LiGe2 (R-3m)

This crystal was derived from MgGe2 (R-3m; itself a constructed crystal) by replacing Mg by Li.

Method
PBEsol: plane-wave DFT (VASP), gave the structure
HSE06: hybrid DFT (VASP), at the PBEsol geometry
PET-OMat-S: machine-learned potential, relaxed for itself
r2SCAN: meta-GGA DFT (GPAW), relaxed for itself

Computing times, on virtual CPUs of a shared Intel Xeon server
Method | k-points | One run
PBEsol (VASP) | 12×12×12 | not given
r2SCAN (GPAW) | 12×12×12 | 2.5 min on 6 CPUs
r2SCAN-L (VASP) | 12×12×12 | not given
HSE06 (VASP) | 10×10×10 | not given
RPA@r2SCAN (VASP) | n/a | not given
PET-OMat-S | n/a | under 1 s on 1 CPU
One run is the wall time to compute the 3-atom cell from scratch, at fixed geometry with those k-points, plus any analysis of its bands, orbitals and charges, which differs between methods. HSE06 (VASP) takes its exact exchange from every second k-point along each axis. The RPA's time for a cell covers about twenty starts of its program, on the primitive cell and several k-meshes, which count as one run.

HSE06 tends to make a metal's bands too wide and its moments too large, so a GGA is often nearer to measurement. The density of states is a broadened average over interpolated bands, and can be 20% or more from the value at the Fermi level itself.

Structure
The crystal is trigonal (R-3m). Its primitive cell in POSCAR format:
LiGe2
1.0
-3.8847 0 0
1.9424 -3.3643 0
1.9424 1.1214 4.3511
Li Ge
1 2
Direct
0 0 0
0.4173 0.2086 0.6259
0.5827 0.7914 0.3741

Properties
Property | Method and value
Formation energy (eV/atom) | PBEsol gives −0.136, PET-OMat-S gives −0.119
Volume per atom (Å³) | PBEsol gives 18.96, PET-OMat-S gives 19.93, r2SCAN gives 19.97
Bulk modulus (GPa) | PBEsol gives 34, PET-OMat-S gives 29, r2SCAN gives 36
Density of states at E_F (states/eV per atom) | PBEsol gives 0.34, HSE06 gives 0.28, r2SCAN gives 0.32
Shear modulus (GPa) | PBEsol gives 26, PET-OMat-S gives 24, r2SCAN gives 29
Debye temperature from elasticity (K) | PBEsol gives 300, PET-OMat-S gives 288, r2SCAN gives 317
Highest phonon at Γ (cm⁻¹) | PBEsol gives 393, PET-OMat-S gives 383, r2SCAN gives 386

It has no band gap in PBEsol, and the states at the Fermi level are mainly Ge p. It has none in HSE06 either.

Stability
At 0 K, PBEsol finds no imaginary vibration at the zone centre. The RPA's numerical error is about 5 meV per atom in a crystal with a clear gap and 15 in one without, or at times three times that, so it doesn't resolve smaller differences. In RPA@r2SCAN (VASP), at the PBEsol geometry and so with some strain energy, this crystal's formation energy from the elements is −0.075 eV/atom.